Relaxed crystal structures

Ag2WS4 (I-42m), relaxed in r2SCAN:
{"group": "I-42m", "cell": {"a": 5.943, "c": 10.113}, "sites": [["W", "2a", 0, 0, 0], ["Ag", "4c", 0, 0.5, 0], ["S", "8i", 0.2103, 0.2103, 0.1356]]}

AgIrS2 (R-3m), relaxed in r2SCAN+rVV10:
{"group": "R-3m", "cell": {"a": 3.55, "c": 21.281}, "sites": [["Ag", "3a", 0, 0, 0], ["Ir", "3b", 0, 0, 0.5], ["S", "6c", 0, 0, 0.1113]]}

Ag2PtS3 (C2/m), relaxed in r2SCAN+rVV10:
{"group": "C2/m", "cell": {"a": 6.211, "b": 11.028, "c": 7.91, "beta": 118.99}, "sites": [["Ag", "2a", 0, 0, 0], ["Pt", "4g", 0, 0.333, 0], ["Ag", "2d", 0.5, 0, 0.5], ["Ag", "4h", 0.5, 0.2643, 0.5], ["S", "4i", 0.484, 0, 0.1895], ["S", "8j", 0.439, 0.3178, 0.1871]]}

AgRhS2 (P63/mmc), relaxed in r2SCAN+rVV10:
{"group": "P6_3/mmc", "cell": {"a": 3.509, "c": 14.292}, "sites": [["Ag", "2c", "1/3", "2/3", 0.25], ["Rh", "2a", 0, 0, 0], ["S", "4f", "1/3", "2/3", 0.0846]]}

AgRhS2 (P3m1), relaxed in r2SCAN+rVV10:
{"group": "P3m1", "cell": {"a": 3.482, "c": 6.807}, "sites": [["Rh", "1a", 0, 0, 0], ["Ag", "1b", "1/3", "2/3", 0.5288], ["S", "1b", "1/3", "2/3", 0.1738], ["S", "1c", "2/3", "1/3", 0.8016]]}
